Relaxed point defects in CaNaSiTe3 (C2/m)

Each is one defect in a periodic cell, named by the atoms that it adds and removes. Nearby atoms may have rearranged, and its site needn't be the most stable one. Unless it was free, the lattice is the bulk crystal's, which may come from another functional.

One interstitial Si atom (Ca8Na8Si9Te24, charge +1, atomic moments summing to 0.4 μB), relaxed in r2SCAN:
49
Lattice="6.2416 -6.4851 -8.0713 6.2416 6.4851 -8.0713 8.8066 -6.4851 8.1219" pbc="T T T"
Si 12.477 0.069 -15.026
Na 11.256 -2.057 -12.127
Te 12.55 -4.338 -9.997
Te 8.846 -1.945 -10.035
Te 12.447 0.152 -10.045
Te 8.855 2.225 -9.987
Si 10.053 0.132 -9.258
Ca 17.558 -4.21 -8.18
Ca 9.993 -4.229 -8.107
Ca 13.783 -2.078 -8.13
Ca 6.304 2.278 -8.117
Si 9.984 0.122 -6.923
Si 13.693 -6.334 -6.837
Te 7.421 -4.299 -6.234
Te 14.999 -4.281 -6.183
Te 11.218 -1.96 -6.158
Te 7.58 0.055 -6.165
Te 18.882 -6.341 -6.102
Te 7.421 4.475 -6.127
Te 11.308 -6.308 -6.045
Te 11.183 2.182 -6.038
Na 5.019 -4.129 -4.08
Na 12.517 -4.114 -4.062
Na 8.677 -2.223 -4.06
Na 8.651 2.287 -4.053
Na 16.357 -2.187 -4.021
Na 12.526 0.059 -4.031
Si 12.762 -8.513 -3.81
Te 13.819 -10.653 -2.231
Te 10.093 -8.443 -2.06
Te 13.632 -6.442 -2.143
Te 2.452 0.043 -1.995
Te 10.07 -4.244 -1.862
Te 6.299 -2.017 -1.858
Te 13.809 -1.985 -1.909
Te 9.884 0.027 -1.905
Si 11.241 -6.377 -1.224
Si 7.477 0.07 -1.109
Ca 15.058 -8.586 -0.097
Ca 7.513 -4.206 0.091
Ca 11.288 -2.069 0.116
Ca 3.764 -2.029 0.081
Si 11.353 -6.422 1.117
Te 12.533 -8.511 1.844
Te 8.954 -6.422 1.925
Te 12.563 -4.357 1.9
Te 8.568 -1.932 2.2
Na 10.232 -4.233 4.066
Si 8.847 -6.369 6.909

One interstitial Si atom (Ca8Na8Si9Te24, charge -1, atomic moments summing to 0.4 μB), loosely relaxed in r2SCAN:
49
Lattice="6.2416 -6.4851 -8.0713 6.2416 6.4851 -8.0713 8.8066 -6.4851 8.1219" pbc="T T T"
Si 12.459 0.027 -15.014
Na 11.356 -2.264 -12.087
Te 8.668 1.879 -10.133
Te 12.414 0.045 -10.011
Te 12.578 -4.476 -9.939
Te 8.943 -2.251 -9.917
Si 10.01 -0.072 -9.244
Ca 13.769 -2.171 -8.076
Ca 17.525 -4.347 -8.003
Ca 6.253 2.145 -8.012
Ca 10.048 -4.491 -7.815
Si 13.821 -6.551 -6.951
Si 9.981 0.009 -6.91
Si 11.559 -6.993 -6.819
Te 7.243 -4.281 -6.218
Te 11.049 2.191 -6.207
Te 7.503 4.458 -6.242
Te 14.93 -4.415 -6.142
Te 11.263 -2.009 -6.129
Te 7.593 -0.079 -6.1
Te 18.892 -6.521 -6.035
Te 10.552 -5.904 -4.867
Na 12.462 -8.447 -4.141
Na 4.972 -4.256 -4.023
Na 8.906 -2.445 -4.048
Na 16.329 -2.23 -4.022
Na 8.714 2.238 -4.021
Na 12.701 -4.041 -3.94
Te 10.05 0.006 -2.059
Te 13.771 -10.894 -1.955
Te 6.485 -2.156 -2.006
Te 2.374 0.102 -2.036
Te 13.657 -6.399 -1.905
Te 13.912 -2.098 -1.854
Te 10.117 -8.59 -1.831
Te 10.008 -4.367 -1.648
Si 7.675 -0.049 -1.209
Si 11.268 -6.468 -1.078
Ca 3.692 -2.276 -0.353
Ca 15.033 -8.622 -0.09
Ca 11.333 -2.14 0.05
Ca 7.477 -4.273 0.177
Si 11.286 -6.493 1.252
Te 12.535 -8.563 1.959
Te 12.502 -4.407 1.998
Te 8.863 -2.065 2
Te 8.887 -6.524 2.056
Na 10.021 -4.172 4.065
Si 8.799 -6.432 6.912

One interstitial Te atom (Ca8Na8Si8Te25, charge +2), loosely relaxed in r2SCAN:
49
Lattice="6.2416 -6.4851 -8.0713 6.2416 6.4851 -8.0713 8.8066 -6.4851 8.1219" pbc="T T T"
Si 12.431 -0.004 -14.945
Na 11.125 -2.287 -12.014
Te 12.621 -4.4 -10.02
Te 12.219 -0.004 -9.986
Te 8.718 -2.109 -9.913
Te 8.718 2.108 -9.912
Si 9.864 -0.001 -9.138
Ca 17.551 -4.404 -8.071
Ca 10.087 -4.339 -8.085
Ca 13.687 -2.154 -8.032
Ca 6.221 -2.089 -8.043
Ca 6.22 2.085 -8.045
Si 13.901 -6.487 -6.979
Si 9.923 -0.004 -6.819
Te 15.055 -4.384 -6.202
Te 11.548 -6.491 -6.13
Te 11.153 -2.091 -6.097
Te 11.157 2.08 -6.099
Te 18.875 -6.492 -6.004
Te 7.519 -4.488 -5.99
Te 7.52 0.002 -6.004
Te 7.517 4.481 -5.988
Na 12.647 -8.774 -4.106
Na 12.643 -4.212 -4.104
Te 8.772 -6.487 -4.019
Na 16.283 -2.252 -3.998
Na 8.759 -2.073 -4.024
Na 8.777 2.068 -4.016
Na 4.874 -4.216 -3.946
Te 10.015 -8.492 -2.055
Te 10.013 -4.479 -2.056
Te 13.698 -6.489 -1.987
Te 2.434 -0.001 -1.961
Te 10.012 -0.006 -2.039
Te 6.373 -2.09 -1.948
Te 13.905 -10.88 -1.803
Te 13.901 -2.097 -1.805
Si 11.336 -6.485 -1.174
Si 7.607 -0.004 -1.227
Ca 7.445 -4.34 0.034
Ca 3.843 -2.153 -0.01
Ca 11.309 -2.092 0.002
Si 11.228 -6.49 1.166
Te 12.429 -8.585 1.88
Te 12.432 -4.395 1.882
Te 8.809 -2.109 1.864
Te 8.856 -6.486 1.982
Na 10.044 -4.233 4.071
Si 8.869 -6.489 6.981

One interstitial Te atom (Ca8Na8Si8Te25, charge +4), relaxed in r2SCAN:
49
Lattice="6.2416 -6.4851 -8.0713 6.2416 6.4851 -8.0713 8.8066 -6.4851 8.1219" pbc="T T T"
Si 12.503 -0.033 -14.938
Na 11.09 -2.198 -11.901
Te 12.485 -4.502 -9.936
Te 8.691 -2.058 -9.907
Te 12.362 -0.075 -9.914
Te 8.801 2.088 -9.813
Si 9.984 -0.076 -9.106
Ca 13.763 -2.208 -7.962
Ca 17.461 -4.492 -7.901
Ca 9.952 -4.294 -7.925
Si 13.665 -6.603 -6.783
Si 9.941 -0.081 -6.778
Te 7.417 -4.454 -6.053
Te 11.11 2.108 -6.104
Te 7.501 4.319 -6.15
Te 18.941 -6.66 -5.959
Te 11.24 -6.627 -6.022
Te 14.822 -4.514 -6.023
Te 11.258 -2.036 -5.98
Te 7.531 -0.087 -6.009
Na 5.004 -4.51 -3.978
Na 12.52 -8.762 -3.872
Na 8.892 -2.432 -3.937
Na 16.101 -2.4 -3.913
Ca 4.931 -0.102 -3.939
Na 12.501 -4.317 -3.832
Na 8.794 2.238 -3.846
Te 9.837 -0.12 -1.899
Te 13.772 -11.012 -1.819
Te 13.651 -6.586 -1.843
Te 10.073 -4.509 -1.774
Te 6.196 -2.177 -1.789
Te 13.782 -2.188 -1.782
Te 2.398 -0.12 -1.795
Te 10.095 -8.692 -1.735
Si 14.963 -0.107 -1.074
Si 11.273 -6.587 -1.024
Si 7.485 -0.084 -1.041
Ca 14.96 -8.76 0.112
Ca 7.548 -4.469 0.112
Ca 14.948 -4.433 0.116
Ca 11.224 -2.235 0.125
Te 3.664 -2.296 0.172
Si 11.187 -6.585 1.319
Te 8.643 -2.179 2.004
Te 12.426 -8.663 2.143
Te 8.829 -6.585 2.171
Te 12.422 -4.503 2.157
Na 9.845 -4.202 4.133

One interstitial Te atom (Ca8Na8Si8Te25, charge -2), relaxed in r2SCAN:
49
Lattice="6.2416 -6.4851 -8.0713 6.2416 6.4851 -8.0713 8.8066 -6.4851 8.1219" pbc="T T T"
Na 11.121 -2.209 -12.105
Te 12.456 0.004 -10.052
Te 12.507 -4.456 -9.862
Te 8.914 -2.127 -9.924
Te 8.916 2.132 -9.924
Si 10.081 0.002 -9.213
Ca 17.684 -4.347 -8.124
Ca 13.754 -2.219 -8.072
Ca 9.775 -4.447 -7.628
Si 14.115 -6.48 -6.921
Si 10.013 0 -6.879
Si 6.494 -6.483 -6.66
Te 6.838 -3.831 -6.332
Te 6.813 3.836 -6.332
Te 15.213 -4.337 -6.157
Te 7.608 0.001 -6.213
Te 11.784 -6.479 -6.087
Te 18.955 -6.481 -6.089
Te 11.222 -2.076 -6.091
Te 11.218 2.078 -6.09
Te 8.702 -6.493 -5.331
Na 12.582 -8.857 -4.107
Na 12.584 -4.108 -4.1
Na 8.543 -2.379 -4.131
Na 8.53 2.399 -4.135
Na 4.893 -4.25 -4.033
Na 16.432 -2.136 -4.021
Te 13.496 -6.485 -2.219
Te 9.977 0.003 -2.121
Te 10.052 -8.652 -1.967
Te 10.05 -4.315 -1.966
Te 13.983 -10.964 -1.947
Te 13.981 -2.002 -1.947
Te 2.535 0.002 -1.882
Te 6.267 -2.025 -1.791
Si 11.134 -6.483 -1.271
Si 7.637 0.003 -1.171
Ca 14.959 -8.437 -0.299
Ca 14.959 -4.535 -0.305
Ca 7.514 -4.261 0.002
Ca 11.442 -2.136 -0.048
Ca 3.529 -2.036 0.445
Si 11.151 -6.487 1.07
Te 12.512 -8.471 1.773
Te 12.515 -4.504 1.77
Te 8.782 -6.486 1.949
Te 8.967 -2.139 1.916
Na 10.189 -4.355 4.048
Si 8.975 -6.483 7.136

One interstitial Te atom (Ca8Na8Si8Te25, charge -4), relaxed in r2SCAN:
49
Lattice="6.2416 -6.4851 -8.0713 6.2416 6.4851 -8.0713 8.8066 -6.4851 8.1219" pbc="T T T"
Si 12.649 -0.005 -14.709
Na 10.767 -1.85 -11.894
Na 10.809 1.883 -11.884
Te 12.802 0.004 -9.969
Te 12.649 -4.459 -9.897
Te 8.67 -2.399 -9.745
Si 10.005 0.004 -9.71
Te 8.674 2.408 -9.748
Ca 17.646 -4.301 -8.142
Ca 13.821 -2.152 -8.094
Ca 10.031 -4.479 -7.864
Si 10.033 0 -7.287
Si 14.233 -6.479 -6.898
Te 7.69 0.002 -6.258
Te 18.76 -6.469 -6.238
Te 11.215 -2.051 -6.241
Te 11.215 2.051 -6.241
Te 11.926 -6.471 -6.07
Te 15.24 -4.295 -6.134
Te 6.564 -3.942 -5.915
Te 6.504 3.936 -5.899
Te 8.846 -6.526 -5.821
Na 8.657 -2.367 -4.264
Na 8.642 2.394 -4.275
Na 12.638 -8.876 -4.107
Na 12.642 -4.085 -4.101
Na 16.435 -2.187 -3.917
Te 10.114 -8.663 -2.052
Te 13.57 -6.484 -2.053
Te 10.064 0.008 -2.137
Te 10.117 -4.3 -2.045
Te 2.493 0.005 -1.979
Te 13.935 -10.965 -1.885
Te 13.93 -2.009 -1.885
Te 6.424 -2.028 -1.834
Si 11.142 -6.483 -1.265
Si 7.749 0.005 -1.152
Ca 14.936 -8.531 -0.059
Ca 14.939 -4.438 -0.059
Ca 11.406 -2.173 -0.06
Ca 7.585 -4.333 -0.019
Ca 3.83 -2.004 0.176
Si 11.075 -6.487 1.084
Te 12.435 -8.464 1.834
Te 12.436 -4.509 1.835
Te 8.993 -2.181 1.939
Te 8.748 -6.487 2.054
Na 10.194 -4.297 4.152
Si 8.958 -6.488 7.151

One interstitial Te atom (Ca8Na8Si8Te25, charge +3, atomic moments summing to 0.6 μB), relaxed in r2SCAN:
49
Lattice="6.2416 -6.4851 -8.0713 6.2416 6.4851 -8.0713 8.8066 -6.4851 8.1219" pbc="T T T"
Si 12.409 -0.076 -14.849
Na 11.042 -2.148 -11.952
Te 12.507 -4.504 -9.936
Te 8.704 -2.106 -9.879
Te 12.354 -0.082 -9.925
Te 8.806 2.063 -9.795
Si 9.984 -0.103 -9.101
Ca 6.169 -2.277 -7.976
Ca 13.756 -2.213 -7.98
Ca 6.162 2.118 -7.963
Ca 9.932 -4.395 -7.921
Ca 17.466 -4.423 -7.926
Si 13.672 -6.625 -6.847
Si 9.957 -0.112 -6.774
Te 14.818 -4.524 -6.059
Te 11.155 2.047 -6.082
Te 11.266 -6.684 -6.047
Te 18.803 -6.534 -5.957
Te 7.386 -4.487 -6.036
Te 11.247 -2.103 -6.009
Te 7.549 -0.06 -6.02
Te 7.219 4.299 -5.906
Na 4.993 -4.48 -3.961
Na 8.919 -2.404 -3.952
Na 12.534 -8.735 -3.858
Na 12.495 -4.368 -3.867
Na 16.08 -2.37 -3.924
Ca 4.96 -0.093 -3.923
Na 8.793 2.277 -3.871
Te 6.436 -2.17 -2.043
Te 9.934 -0.027 -1.904
Te 13.817 -11.007 -1.793
Te 10.092 -8.643 -1.756
Te 13.67 -6.566 -1.799
Te 10.085 -4.482 -1.774
Te 13.767 -2.183 -1.781
Te 2.389 -0.212 -1.754
Si 7.555 -0.097 -1.114
Si 11.28 -6.554 -1.017
Si 14.964 -0.126 -1
Ca 7.514 -4.415 0.046
Ca 11.226 -2.189 0.131
Te 3.699 -2.437 0.206
Si 11.168 -6.554 1.321
Te 8.642 -2.196 1.992
Te 12.407 -8.629 2.146
Te 8.797 -6.559 2.135
Te 12.418 -4.495 2.16
Na 9.872 -4.244 4.16

One interstitial Te atom (Ca8Na8Si8Te25, charge +1, atomic moments summing to 0.6 μB), loosely relaxed in r2SCAN:
49
Lattice="6.2416 -6.4851 -8.0713 6.2416 6.4851 -8.0713 8.8066 -6.4851 8.1219" pbc="T T T"
Si 12.408 -0.098 -14.996
Na 11.154 -2.245 -12.036
Te 12.615 -4.391 -10.013
Te 12.247 0 -10.003
Te 8.728 -2.106 -9.903
Te 8.746 2.096 -9.949
Si 9.889 0.001 -9.136
Ca 10.078 -4.355 -8.087
Ca 17.53 -4.369 -8.121
Ca 6.241 -2.125 -7.996
Ca 13.693 -2.137 -8.034
Si 13.878 -6.49 -6.982
Si 9.934 -0.003 -6.816
Te 15.041 -4.384 -6.213
Te 7.336 4.282 -6.178
Te 11.52 -6.492 -6.113
Te 11.156 -2.102 -6.106
Te 11.194 2.072 -6.108
Te 18.858 -6.441 -6.024
Te 7.516 -4.584 -6.044
Te 7.539 0.012 -6.003
Na 12.614 -8.755 -4.076
Na 12.616 -4.244 -4.077
Te 8.766 -6.488 -4.02
Na 4.921 -4.219 -3.968
Na 16.271 -2.262 -4.004
Na 8.751 -2.177 -4.022
Na 8.775 2.168 -4.028
Te 10.018 -8.397 -2.003
Te 13.716 -6.537 -1.967
Te 2.417 -0.019 -1.971
Te 9.992 -0.021 -2.047
Te 10.19 -4.288 -1.867
Te 6.336 -2.081 -1.933
Te 13.831 -2.072 -1.897
Te 13.913 -10.86 -1.821
Si 7.597 -0.005 -1.232
Si 11.359 -6.394 -1.12
Ca 14.998 -4.395 -0.008
Ca 7.505 -4.319 0
Ca 3.782 -2.174 0.026
Ca 11.338 -2.097 0.085
Si 11.264 -6.472 1.212
Te 12.426 -8.607 1.902
Te 8.78 -2.1 1.9
Te 8.871 -6.47 1.992
Te 12.505 -4.422 1.974
Na 10.066 -4.227 4.079
Si 8.832 -6.51 6.937

One interstitial Te atom (Ca8Na8Si8Te25, charge -1, atomic moments summing to 0.6 μB), relaxed in r2SCAN:
49
Lattice="6.2416 -6.4851 -8.0713 6.2416 6.4851 -8.0713 8.8066 -6.4851 8.1219" pbc="T T T"
Si 12.65 0.007 -14.774
Na 11.172 -2.233 -12.095
Te 8.909 -2.117 -9.958
Te 12.449 0.002 -10.044
Te 8.911 2.122 -9.957
Te 12.491 -4.441 -9.859
Si 10.075 0.002 -9.22
Ca 17.636 -4.34 -8.127
Ca 13.765 -2.201 -8.065
Ca 9.849 -4.405 -7.753
Si 14.039 -6.482 -6.895
Si 10.018 0 -6.888
Te 6.965 -3.855 -6.305
Te 6.958 3.862 -6.297
Te 15.167 -4.354 -6.152
Te 7.616 0.001 -6.211
Te 11.692 -6.487 -6.067
Te 18.939 -6.482 -6.07
Te 11.225 -2.072 -6.098
Te 11.223 2.073 -6.098
Te 8.509 -6.498 -5.283
Na 12.59 -8.872 -4.088
Na 12.585 -4.099 -4.094
Na 8.583 -2.265 -4.087
Na 8.583 2.271 -4.084
Na 4.939 -4.237 -4.024
Na 16.413 -2.164 -4.022
Te 13.537 -6.481 -2.222
Te 9.939 0.006 -2.086
Te 10.052 -8.627 -1.991
Te 10.05 -4.336 -1.995
Te 13.965 -10.957 -1.916
Te 13.963 -2.012 -1.92
Te 2.517 0.003 -1.892
Te 6.249 -2.036 -1.789
Si 11.172 -6.481 -1.288
Si 7.59 0.004 -1.147
Ca 14.985 -8.439 -0.276
Ca 14.989 -4.525 -0.277
Ca 11.392 -2.137 -0.058
Ca 7.524 -4.277 0.006
Ca 3.606 -2.077 0.319
Si 11.2 -6.484 1.052
Te 12.51 -8.492 1.78
Te 12.507 -4.472 1.774
Te 8.926 -2.125 1.92
Te 8.845 -6.482 1.954
Na 10.171 -4.323 4.049
Si 8.956 -6.485 7.107

Na in place of one Si atom (Ca8Na9Si7Te24, charge +1), relaxed in r2SCAN:
48
Lattice="6.2416 -6.4851 -8.0713 6.2416 6.4851 -8.0713 8.8066 -6.4851 8.1219" pbc="T T T"
Na 11.301 -2.48 -12.214
Te 8.807 -2.07 -10.116
Te 12.408 0.006 -10.123
Te 8.803 2.066 -10.121
Te 12.455 -4.433 -9.909
Si 9.998 0.001 -9.343
Ca 13.756 -2.179 -8.085
Ca 17.499 -4.309 -7.967
Ca 9.913 -4.155 -7.953
Si 10.094 -0.004 -6.982
Si 13.686 -6.484 -6.788
Te 19.623 -6.485 -6.625
Te 11.224 -6.488 -6.064
Te 14.898 -4.4 -6.051
Te 11.34 -1.992 -6.138
Te 7.643 -0.01 -6.073
Te 11.336 1.988 -6.139
Te 7.52 -3.294 -6.034
Te 7.517 3.3 -6.039
Na 8.027 -6.488 -4.869
Na 12.378 -8.732 -4.096
Na 12.375 -4.241 -4.092
Na 5.058 -3.995 -4.139
Na 16.259 -2.08 -3.913
Na 9.028 -2.086 -3.766
Na 9.019 2.086 -3.773
Te 13.553 -6.484 -2.157
Te 13.639 -10.901 -2.019
Te 13.631 -2.063 -2.022
Te 9.992 -8.554 -1.94
Te 9.992 -4.417 -1.941
Te 6.216 -2.051 -1.84
Te 9.859 0.003 -1.736
Te 1.944 0.003 -1.278
Si 11.214 -6.485 -1.206
Si 7.407 0.001 -1.045
Si 14.484 0.001 -0.857
Ca 14.881 -8.61 -0.273
Ca 14.88 -4.353 -0.277
Ca 7.516 -4.301 -0.012
Ca 3.668 -2.332 0.116
Ca 11.256 -2.175 0.103
Si 11.204 -6.486 1.128
Te 12.47 -8.512 1.88
Te 12.474 -4.461 1.875
Te 8.853 -6.484 1.977
Te 8.66 -2.081 2.021
Na 10.021 -4.401 4.151

Na in place of one Si atom (Ca8Na9Si7Te24, charge +3), loosely relaxed in r2SCAN:
48
Lattice="6.2416 -6.4851 -8.0713 6.2416 6.4851 -8.0713 8.8066 -6.4851 8.1219" pbc="T T T"
Te 12.106 -0.087 -14.823
Na 11.226 -2.538 -11.97
Te 8.727 -2.112 -10.065
Te 12.269 0.05 -10.054
Te 8.654 2.056 -10.099
Te 12.501 -4.457 -9.932
Si 9.856 0 -9.3
Ca 9.945 -4.274 -8.067
Ca 17.298 -4.145 -8.052
Ca 13.647 -2.136 -8.06
Si 9.841 0.002 -6.954
Si 13.708 -6.471 -6.822
Te 11.266 -6.531 -6.156
Te 11.123 -2.013 -6.15
Te 10.882 2.172 -6.153
Te 7.614 4.29 -6.169
Te 14.864 -4.368 -6.075
Te 7.309 -4.276 -6.097
Te 7.462 -0.132 -6.105
Na 12.455 -8.759 -4.054
Na 12.394 -4.231 -4.061
Na 8.666 -6.501 -4.024
Na 16.184 -2.247 -4.014
Na 4.919 -3.881 -3.895
Na 8.882 -2.047 -3.941
Na 8.624 1.985 -3.938
Te 9.961 -8.529 -1.97
Te 13.557 -6.448 -2.026
Te 2.263 0.069 -2.007
Te 9.867 -4.474 -1.94
Te 6.427 -2.106 -1.903
Te 13.655 -10.94 -1.812
Te 13.736 -2.139 -1.794
Te 9.938 0.056 -1.832
Si 11.205 -6.476 -1.147
Si 7.52 0.003 -1.079
Ca 3.767 -2.15 -0.239
Ca 14.932 -8.599 -0.096
Ca 11.052 -2.316 -0.067
Ca 14.983 -4.431 0.036
Ca 7.36 -4.336 0.152
Si 11.168 -6.463 1.193
Te 12.436 -8.517 1.921
Te 12.394 -4.373 1.92
Te 8.795 -6.507 2.032
Te 8.69 -2.051 2.001
Na 9.912 -4.212 4.047
Si 8.689 -6.511 6.827

Na in place of one Si atom (Ca8Na9Si7Te24, charge -1), relaxed in r2SCAN:
48
Lattice="6.2416 -6.4851 -8.0713 6.2416 6.4851 -8.0713 8.8066 -6.4851 8.1219" pbc="T T T"
Na 11.31 -2.225 -12.273
Te 8.801 -2.091 -10.023
Te 12.36 0.003 -10.036
Te 8.795 2.088 -10.027
Te 12.401 -4.428 -9.943
Si 9.957 0 -9.243
Ca 17.463 -4.317 -8.165
Ca 13.715 -2.191 -8.089
Ca 6.269 -2.256 -7.992
Ca 6.269 2.258 -7.994
Ca 9.857 -4.287 -7.898
Si 13.765 -6.483 -6.904
Si 9.998 -0.003 -6.901
Te 19.319 -6.49 -6.792
Te 14.987 -4.409 -6.152
Te 7.593 0 -6.163
Te 11.38 -6.485 -6.061
Te 11.275 -2.031 -6.132
Te 11.275 2.024 -6.127
Te 7.499 -4.229 -6.008
Te 7.498 4.234 -6.011
Na 8.522 -6.478 -4.247
Na 5.063 -4.267 -4.206
Na 8.636 -2.176 -4.135
Na 8.637 2.183 -4.138
Na 12.517 -8.708 -4.047
Na 12.519 -4.255 -4.048
Na 16.266 -2.094 -3.901
Te 13.741 -10.814 -1.979
Te 10.006 -8.517 -1.986
Te 10.005 -4.451 -1.988
Te 13.737 -2.15 -1.978
Te 9.796 0.003 -2.031
Te 13.674 -6.484 -1.918
Te 6.163 -2.061 -1.871
Te 1.962 -0.002 -1.507
Si 11.275 -6.483 -1.166
Si 7.419 0 -1.17
Si 14.498 0.002 -0.874
Ca 11.219 -2.168 -0.095
Ca 7.475 -4.292 -0.012
Ca 3.617 -2.204 0.175
Si 11.219 -6.485 1.167
Te 12.399 -8.578 1.916
Te 12.401 -4.392 1.912
Te 8.748 -2.069 1.923
Te 8.834 -6.484 1.96
Na 10.033 -4.391 4.171

Na in place of one Si atom (Ca8Na9Si7Te24, charge -3), relaxed in r2SCAN:
48
Lattice="6.2416 -6.4851 -8.0713 6.2416 6.4851 -8.0713 8.8066 -6.4851 8.1219" pbc="T T T"
Na 12.516 -0.001 -14.325
Na 11.224 -2.246 -12.268
Te 12.406 0.005 -10.153
Te 12.501 -4.423 -9.983
Te 8.83 -2.107 -10.037
Te 8.829 2.106 -10.04
Si 10.014 0.001 -9.318
Ca 13.764 -2.159 -8.167
Ca 6.282 -2.254 -8.068
Ca 6.282 2.253 -8.072
Ca 17.605 -4.408 -7.987
Ca 9.901 -4.342 -7.985
Si 10.026 -0.001 -6.981
Si 13.72 -6.484 -6.874
Te 14.884 -4.351 -6.183
Te 11.316 -2.028 -6.224
Te 7.642 0 -6.212
Te 11.322 2.022 -6.223
Te 11.347 -6.489 -6.018
Te 7.624 -4.034 -5.987
Te 7.621 4.036 -5.991
Te 18.445 -6.487 -5.892
Na 4.982 -4.232 -4.199
Na 8.79 -2.124 -4.056
Na 8.796 2.133 -4.062
Na 12.55 -8.798 -3.99
Na 12.551 -4.181 -3.99
Na 16.252 -2.181 -3.957
Te 13.817 -10.868 -1.971
Te 13.811 -2.101 -1.972
Te 2.409 0.001 -2.013
Te 10.122 -8.583 -1.897
Te 13.716 -6.488 -1.933
Te 10.12 -4.392 -1.9
Te 6.261 -2.068 -1.91
Te 9.872 0.005 -1.946
Si 11.322 -6.486 -1.163
Si 7.467 -0.002 -1.139
Ca 7.526 -4.327 -0.094
Ca 3.66 -2.148 0.086
Ca 11.359 -2.077 0.081
Si 11.29 -6.485 1.168
Te 8.884 -6.488 1.914
Te 12.473 -4.408 1.948
Te 8.64 -2.132 1.885
Te 12.472 -8.56 1.952
Na 10.014 -4.303 4.109
Si 8.784 -6.486 7.172

Na in place of one Si atom (Ca8Na9Si7Te24, charge +2, atomic moments summing to 0.6 μB), loosely relaxed in r2SCAN:
48
Lattice="6.2416 -6.4851 -8.0713 6.2416 6.4851 -8.0713 8.8066 -6.4851 8.1219" pbc="T T T"
Te 11.767 -0.256 -14.808
Na 11.215 -2.569 -11.978
Te 8.732 2.085 -10.097
Te 8.738 -2.091 -10.036
Te 12.306 0.015 -10.043
Te 12.491 -4.448 -9.894
Si 9.897 0.012 -9.282
Ca 17.28 -4.132 -8.14
Ca 9.907 -4.261 -7.986
Ca 13.639 -2.139 -8.028
Si 9.882 0.031 -6.936
Si 13.745 -6.492 -6.824
Te 11.31 -6.529 -6.117
Te 14.912 -4.389 -6.085
Te 11.144 -1.984 -6.112
Te 7.489 0.026 -6.137
Te 10.989 2.164 -6.144
Te 7.396 4.253 -6.147
Te 7.432 -4.187 -6.037
Na 12.474 -8.794 -4.059
Na 8.639 -6.39 -4.15
Na 12.405 -4.25 -4.087
Na 5.048 -3.955 -3.963
Na 16.237 -2.205 -4.01
Na 8.717 -2.082 -4.034
Na 8.642 2.044 -3.951
Te 9.903 -8.481 -2.014
Te 13.565 -6.525 -2.023
Te 13.73 -2.165 -1.98
Te 9.934 -4.417 -1.943
Te 6.33 -2.075 -1.866
Te 2.194 0.042 -1.858
Te 9.909 0.019 -1.877
Te 13.674 -10.927 -1.78
Si 11.201 -6.468 -1.172
Si 14.829 -0.082 -1.152
Si 7.505 -0.005 -1.082
Ca 14.972 -4.406 -0.067
Ca 11.193 -2.251 -0.056
Ca 3.71 -2.153 -0.112
Ca 14.994 -8.635 0.03
Ca 7.406 -4.315 0.1
Si 11.172 -6.477 1.168
Te 12.402 -8.55 1.905
Te 12.422 -4.407 1.895
Te 8.803 -6.486 2.015
Te 8.75 -2.065 1.98
Na 9.94 -4.263 4.091

Na in place of one Si atom (Ca8Na9Si7Te24, charge -2, atomic moments summing to 0.5 μB), loosely relaxed in r2SCAN:
48
Lattice="6.2416 -6.4851 -8.0713 6.2416 6.4851 -8.0713 8.8066 -6.4851 8.1219" pbc="T T T"
Na 11.168 -2.041 -12.403
Te 12.471 -4.403 -9.988
Te 8.804 -2.094 -10.033
Te 12.373 0.003 -10.032
Te 8.802 2.09 -10.034
Si 9.954 -0.001 -9.261
Ca 17.488 -4.353 -8.162
Ca 13.713 -2.197 -8.084
Ca 9.907 -4.333 -7.994
Si 13.771 -6.485 -6.911
Si 9.985 -0.001 -6.918
Te 18.945 -6.487 -6.47
Te 7.41 -4.381 -6.197
Te 14.962 -4.392 -6.156
Te 7.575 0.001 -6.182
Te 7.403 4.383 -6.202
Te 11.397 -6.487 -6.051
Te 11.224 -2.055 -6.144
Te 11.22 2.055 -6.143
Na 8.558 -6.488 -4.277
Na 4.928 -4.443 -4.333
Na 8.548 -2.283 -4.235
Na 8.543 2.288 -4.234
Na 12.636 -8.85 -3.915
Na 12.639 -4.116 -3.912
Na 16.247 -2.02 -3.822
Te 9.811 0.004 -2.078
Te 10.003 -8.53 -2.002
Te 10.003 -4.441 -2.004
Te 13.658 -6.483 -1.936
Te 6.23 -2.081 -1.921
Te 13.835 -10.931 -1.791
Te 13.832 -2.034 -1.79
Te 2.246 -0.002 -1.686
Si 11.261 -6.484 -1.182
Si 7.454 0 -1.188
Si 14.846 0.002 -0.272
Ca 11.244 -2.129 -0.093
Ca 7.471 -4.283 -0.011
Ca 15.029 -8.731 0.064
Ca 15.028 -4.239 0.06
Ca 3.663 -2.154 0.076
Si 11.205 -6.483 1.156
Te 12.374 -8.571 1.911
Te 8.808 -6.483 1.939
Te 12.374 -4.393 1.907
Te 8.723 -2.092 1.918
Na 10.007 -4.475 4.251
